Relaxed surfaces of Mg6Rh5Au (Cmmm)

Miller indices refer to the conventional cell with roughly a = 4.4 Å, b = 13.3 Å, c = 6.3 Å. A slab's termination, or an adsorbate's site, needn't be the most stable one. Unless it was free, the lattice is the bulk crystal's, which may come from another functional.

A (010) slab (2 Au, 12 Mg and 10 Rh atoms), relaxed in RPBE with the first 8 atoms held:
24
Lattice="4.4717 0 0 0 6.4065 0 0 0 25.5451" pbc="T T F"
Mg 0 1.574 11.589
Mg 0 4.832 11.589
Rh 2.236 0 11.656
Rh 2.236 3.203 11.67
Rh 0 0 13.875
Mg 2.236 1.539 13.875
Au 0 3.203 13.875
Mg 2.236 4.867 13.875
Mg 0 1.537 7.125
Mg 0 4.87 7.125
Rh 2.236 0 7.28
Au 2.236 3.203 7.261
Rh 0 3.203 9.339
Rh 0 0 9.357
Mg 2.236 1.564 9.488
Mg 2.236 4.842 9.488
Rh 2.236 0 16.137
Mg 0 1.555 16.118
Rh 2.236 3.203 16.105
Mg 0 4.851 16.118
Rh 0 3.203 18.185
Rh 0 0 18.265
Mg 2.236 1.607 18.365
Mg 2.236 4.8 18.365

A (010) slab with Cl added as an adsorbate (4 Au, 1 Cl, 24 Mg and 20 Rh atoms), relaxed in RPBE with the first 32 atoms held:
49
Lattice="4.4717 6.4065 0 -4.4717 6.4065 0 0 0 25.5451" pbc="T T F"
Mg -2.236 4.8 5.93
Mg 2.236 4.8 5.93
Mg -2.236 8.013 5.93
Mg 2.236 8.013 5.93
Rh 0 0 6.03
Rh 0 6.406 6.03
Rh 0 3.203 6.11
Rh 0 9.61 6.11
Mg 0 1.555 8.177
Rh -2.236 3.203 8.19
Rh 2.236 3.203 8.19
Mg 0 4.851 8.177
Rh -2.236 6.406 8.158
Rh 2.236 6.406 8.158
Mg 0 7.962 8.177
Mg 0 11.258 8.177
Rh 0 0 10.42
Au 0 3.203 10.42
Mg -2.236 4.867 10.42
Mg 2.236 4.867 10.42
Rh 0 6.406 10.42
Mg -2.236 7.946 10.42
Mg 2.236 7.946 10.42
Au 0 9.61 10.42
Rh -2.236 3.203 12.625
Rh 2.236 3.203 12.625
Rh -2.236 6.406 12.639
Rh 2.236 6.406 12.639
Mg 0 1.574 12.706
Mg 0 4.832 12.706
Mg 0 7.981 12.706
Mg 0 11.239 12.706
Mg -2.239 4.843 14.818
Mg 2.242 4.847 14.787
Mg -2.239 7.97 14.818
Mg 2.243 7.966 14.787
Rh -4.449 6.407 14.946
Rh -0.002 6.407 14.94
Rh -0.001 3.226 14.97
Rh -0.001 9.587 14.969
Au 2.221 3.265 17
Rh -2.313 6.406 17.047
Rh 2.305 6.407 16.98
Au 2.22 9.547 16.999
Mg 0.015 1.556 17.172
Mg -0.022 4.873 17.189
Mg -0.022 7.94 17.189
Mg 0.015 11.257 17.172
Cl -0.759 6.404 19.069

A (010) slab with Cl added as an adsorbate (4 Au, 1 Cl, 24 Mg and 20 Rh atoms), relaxed in RPBE with the first 32 atoms held:
49
Lattice="4.4717 6.4065 0 -4.4717 6.4065 0 0 0 25.5451" pbc="T T F"
Mg -2.236 4.8 5.93
Mg 2.236 4.8 5.93
Mg -2.236 8.013 5.93
Mg 2.236 8.013 5.93
Rh 0 0 6.03
Rh 0 6.406 6.03
Rh 0 3.203 6.11
Rh 0 9.61 6.11
Mg 0 1.555 8.177
Rh -2.236 3.203 8.19
Rh 2.236 3.203 8.19
Mg 0 4.851 8.177
Rh -2.236 6.406 8.158
Rh 2.236 6.406 8.158
Mg 0 7.962 8.177
Mg 0 11.258 8.177
Rh 0 0 10.42
Au 0 3.203 10.42
Mg -2.236 4.867 10.42
Mg 2.236 4.867 10.42
Rh 0 6.406 10.42
Mg -2.236 7.946 10.42
Mg 2.236 7.946 10.42
Au 0 9.61 10.42
Rh -2.236 3.203 12.625
Rh 2.236 3.203 12.625
Rh -2.236 6.406 12.639
Rh 2.236 6.406 12.639
Mg 0 1.574 12.706
Mg 0 4.832 12.706
Mg 0 7.981 12.706
Mg 0 11.239 12.706
Mg -2.241 4.848 14.804
Mg 2.241 4.848 14.804
Mg -2.241 7.965 14.803
Mg 2.241 7.965 14.803
Rh 0 6.407 14.924
Rh 0 0 14.954
Rh 0 3.225 14.964
Rh 0 9.589 14.964
Au -2.236 3.203 16.996
Au 2.236 3.203 16.996
Rh -2.301 6.406 17.017
Rh 2.301 6.406 17.017
Mg 0 1.552 17.177
Mg 0 4.86 17.164
Mg 0 7.953 17.164
Mg 0 11.261 17.176
Cl 0 6.405 19.101

A (010) slab with Cl added as an adsorbate (4 Au, 1 Cl, 24 Mg and 20 Rh atoms), relaxed in RPBE with the first 32 atoms held:
49
Lattice="4.4717 6.4065 0 -4.4717 6.4065 0 0 0 25.5451" pbc="T T F"
Mg 0 1.537 5.875
Mg 0 4.87 5.875
Mg 0 7.943 5.875
Mg 0 11.276 5.875
Au -2.236 3.203 6.011
Au 2.236 3.203 6.011
Rh -2.236 6.406 6.03
Rh 2.236 6.406 6.03
Rh 0 0 8.107
Rh 0 3.203 8.089
Rh 0 6.406 8.107
Rh 0 9.61 8.089
Mg -2.236 4.842 8.238
Mg 2.236 4.842 8.238
Mg -2.236 7.971 8.238
Mg 2.236 7.971 8.238
Mg 0 1.574 10.339
Mg 0 4.832 10.339
Mg 0 7.981 10.339
Mg 0 11.239 10.339
Rh -2.236 3.203 10.42
Rh 2.236 3.203 10.42
Rh -2.236 6.406 10.406
Rh 2.236 6.406 10.406
Rh 0 0 12.625
Au 0 3.203 12.625
Mg -2.236 4.867 12.625
Mg 2.236 4.867 12.625
Rh 0 6.406 12.625
Mg -2.236 7.946 12.625
Mg 2.236 7.946 12.625
Au 0 9.61 12.625
Rh -2.23 9.61 14.847
Mg 0.004 1.56 14.882
Rh -2.214 3.203 14.888
Mg 0.004 4.847 14.882
Rh -2.232 6.413 14.893
Rh 2.24 6.4 14.893
Mg -0.001 7.957 14.852
Mg -0.001 11.263 14.851
Rh 0.093 9.61 16.891
Rh -0.091 3.203 16.975
Rh -0.01 6.456 16.996
Rh -0.011 12.763 16.996
Mg -2.224 4.831 17.133
Mg 2.229 4.792 17.133
Mg -2.243 8.021 17.133
Mg 2.248 7.982 17.133
Cl 1.441 3.202 18.963

A (010) slab with Cl added as an adsorbate (4 Au, 1 Cl, 24 Mg and 20 Rh atoms), relaxed in RPBE with the first 32 atoms held:
49
Lattice="4.4717 6.4065 0 -4.4717 6.4065 0 0 0 25.5451" pbc="T T F"
Mg -2.236 4.8 5.93
Mg 2.236 4.8 5.93
Mg -2.236 8.013 5.93
Mg 2.236 8.013 5.93
Rh 0 0 6.03
Rh 0 6.406 6.03
Rh 0 3.203 6.11
Rh 0 9.61 6.11
Mg 0 1.555 8.177
Rh -2.236 3.203 8.19
Rh 2.236 3.203 8.19
Mg 0 4.851 8.177
Rh -2.236 6.406 8.158
Rh 2.236 6.406 8.158
Mg 0 7.962 8.177
Mg 0 11.258 8.177
Rh 0 0 10.42
Au 0 3.203 10.42
Mg -2.236 4.867 10.42
Mg 2.236 4.867 10.42
Rh 0 6.406 10.42
Mg -2.236 7.946 10.42
Mg 2.236 7.946 10.42
Au 0 9.61 10.42
Rh -2.236 3.203 12.625
Rh 2.236 3.203 12.625
Rh -2.236 6.406 12.639
Rh 2.236 6.406 12.639
Mg 0 1.574 12.706
Mg 0 4.832 12.706
Mg 0 7.981 12.706
Mg 0 11.239 12.706
Mg -2.236 4.823 14.824
Mg 2.236 4.859 14.798
Mg 2.236 7.936 14.776
Mg -2.236 8.011 14.817
Rh -4.431 6.399 14.932
Rh -0.041 6.399 14.932
Rh -0.005 3.22 14.981
Rh 0.005 9.626 14.981
Au 2.236 3.327 17.04
Rh -2.236 6.393 17.045
Rh 2.236 6.395 17.017
Au 2.236 9.443 16.972
Mg 0.058 1.531 17.154
Mg -0.058 4.866 17.235
Mg -0.058 7.937 17.154
Mg 0.058 11.273 17.235
Cl -2.236 5.634 19.318

A (010) slab (2 Au, 12 Mg and 10 Rh atoms), relaxed in r2SCAN with the first 8 atoms held:
24
Lattice="4.3854 0 0 0 6.2693 0 0 0 25.324" pbc="T T F"
Mg 0 1.542 11.503
Mg 0 4.727 11.503
Rh 2.193 0 11.566
Rh 2.193 3.135 11.581
Rh 0 0 13.743
Mg 2.193 1.508 13.743
Au 0 3.135 13.743
Mg 2.193 4.761 13.743
Mg 0 1.507 7.101
Mg 0 4.762 7.101
Rh 2.193 0 7.279
Au 2.193 3.135 7.286
Rh 0 0 9.311
Rh 0 3.135 9.295
Mg 2.193 1.528 9.445
Mg 2.193 4.741 9.445
Mg 0 1.523 15.942
Rh 2.193 3.135 15.926
Mg 0 4.747 15.942
Rh 2.193 0 15.963
Rh 0 0 18.044
Rh 0 3.135 17.967
Mg 2.193 1.574 18.157
Mg 2.193 4.696 18.157

A (100) slab (5 Au, 30 Mg and 25 Rh atoms), relaxed in r2SCAN:
60
Lattice="6.2693 0 0 0 13.1464 0 0 0 23.1107" pbc="T T F"
Mg 1.556 0 7.015
Mg 4.713 0 7.015
Mg 1.545 4.309 7.127
Mg 4.725 4.309 7.127
Mg 1.545 8.838 7.127
Mg 4.725 8.838 7.127
Rh 0 6.573 7.215
Rh 0 2.145 7.308
Au 3.135 6.573 7.254
Rh 0 11.001 7.308
Rh 3.135 2.146 7.351
Rh 3.135 11 7.351
Rh 0 0 9.295
Rh 0 4.388 9.34
Rh 3.135 4.394 9.34
Rh 0 8.759 9.34
Rh 3.135 8.753 9.34
Au 3.135 0 9.366
Mg 1.536 2.229 9.414
Mg 4.733 2.229 9.414
Mg 1.494 6.573 9.37
Mg 4.776 6.573 9.37
Mg 1.536 10.917 9.414
Mg 4.733 10.917 9.414
Mg 1.484 0 11.555
Mg 4.786 0 11.555
Rh 0 2.187 11.555
Rh 3.135 2.16 11.555
Mg 1.538 4.345 11.555
Mg 4.731 4.345 11.555
Rh 0 6.573 11.555
Au 3.135 6.573 11.555
Mg 1.538 8.802 11.555
Mg 4.731 8.802 11.555
Rh 0 10.959 11.555
Rh 3.135 10.987 11.555
Au 3.135 0 13.745
Mg 1.536 2.229 13.697
Mg 4.733 2.229 13.697
Mg 1.494 6.573 13.741
Mg 4.776 6.573 13.741
Mg 1.536 10.917 13.697
Mg 4.733 10.917 13.697
Rh 0 0 13.816
Rh 0 4.388 13.771
Rh 3.135 4.394 13.771
Rh 0 8.759 13.771
Rh 3.135 8.753 13.771
Rh 0 2.145 15.803
Rh 3.135 2.146 15.759
Rh 0 11.001 15.803
Rh 3.135 11 15.759
Rh 0 6.573 15.896
Au 3.135 6.573 15.857
Mg 1.545 4.309 15.984
Mg 4.725 4.309 15.984
Mg 1.545 8.838 15.984
Mg 4.725 8.838 15.984
Mg 1.556 0 16.096
Mg 4.713 0 16.096

A (132) slab (5 Au, 30 Mg and 25 Rh atoms), relaxed in r2SCAN:
60
Lattice="9.2993 0 0 3.0952 8.8169 0 0 0 23.2404" pbc="T T F"
Mg 3.156 3.332 7.143
Mg 6.165 7.818 7.102
Mg 9.302 7.802 7.074
Mg 6.193 3.408 7.183
Mg 9.252 3.368 7.172
Mg 3.126 7.841 7.191
Rh 1.539 1.194 7.325
Rh 4.699 1.155 7.337
Rh 7.715 1.175 7.319
Rh 4.649 5.616 7.348
Au 10.882 5.584 7.301
Rh 7.727 5.631 7.372
Mg 3.107 1.202 9.396
Mg 9.262 1.163 9.405
Rh 1.567 3.357 9.358
Rh 4.632 3.356 9.393
Rh 7.749 3.374 9.403
Rh 4.672 7.803 9.427
Au 7.752 7.779 9.407
Rh 10.815 7.783 9.377
Mg 6.23 1.211 9.465
Mg 6.16 5.529 9.469
Mg 9.297 5.521 9.473
Mg 3.143 5.58 9.491
Au 1.551 1.139 11.62
Rh 4.628 1.122 11.603
Rh 7.773 1.157 11.638
Mg 6.162 3.341 11.577
Mg 3.132 3.383 11.621
Mg 9.305 3.386 11.557
Rh 7.748 5.548 11.62
Rh 10.842 5.543 11.588
Mg 3.065 7.712 11.619
Rh 4.654 5.552 11.653
Mg 6.192 7.709 11.684
Mg 9.334 7.754 11.664
Mg 3.055 5.515 13.75
Mg 3.139 1.115 13.835
Mg 6.171 1.067 13.775
Mg 9.294 1.076 13.845
Rh 1.525 3.293 13.814
Au 7.745 3.317 13.833
Mg 6.2 5.574 13.767
Mg 9.337 5.566 13.771
Rh 7.747 7.722 13.837
Rh 10.864 7.739 13.847
Rh 4.682 3.312 13.863
Rh 4.631 7.738 13.883
Rh 1.563 1.085 15.915
Rh 4.686 1.103 15.922
Rh 7.702 1.123 15.904
Au 4.615 5.511 15.94
Rh 7.769 5.464 15.869
Rh 10.848 5.48 15.892
Mg 3.072 3.254 16.049
Mg 9.331 3.278 16.138
Mg 6.245 7.728 16.069
Mg 9.303 7.687 16.057
Mg 3.041 7.763 16.097
Mg 6.194 3.294 16.167

A (001) slab (2 Au, 12 Mg and 10 Rh atoms), relaxed in r2SCAN with the first 12 atoms held:
24
Lattice="4.3854 0 0 -2.1927 6.5732 0 0 0 25.2864" pbc="T T F"
Rh 2.193 0 10.305
Rh 0 2.177 10.305
Rh 2.193 4.396 10.305
Mg 0 0 11.813
Mg 2.193 2.24 11.847
Mg 0 4.333 11.847
Au 2.193 0 13.439
Rh 0 2.162 13.439
Rh 2.193 4.411 13.439
Mg 2.193 2.24 15.031
Mg 0 4.333 15.031
Mg 0 0 15.066
Au 2.193 0 7.181
Rh 0 2.239 7.335
Rh 2.193 4.334 7.335
Mg 0 0 8.751
Mg 2.193 2.202 8.785
Mg 0 4.371 8.785
Rh 2.193 0 16.62
Rh 0 2.186 16.621
Rh 2.193 4.388 16.621
Mg 0 0 18.027
Mg 2.193 2.194 18.026
Mg 0 4.379 18.026
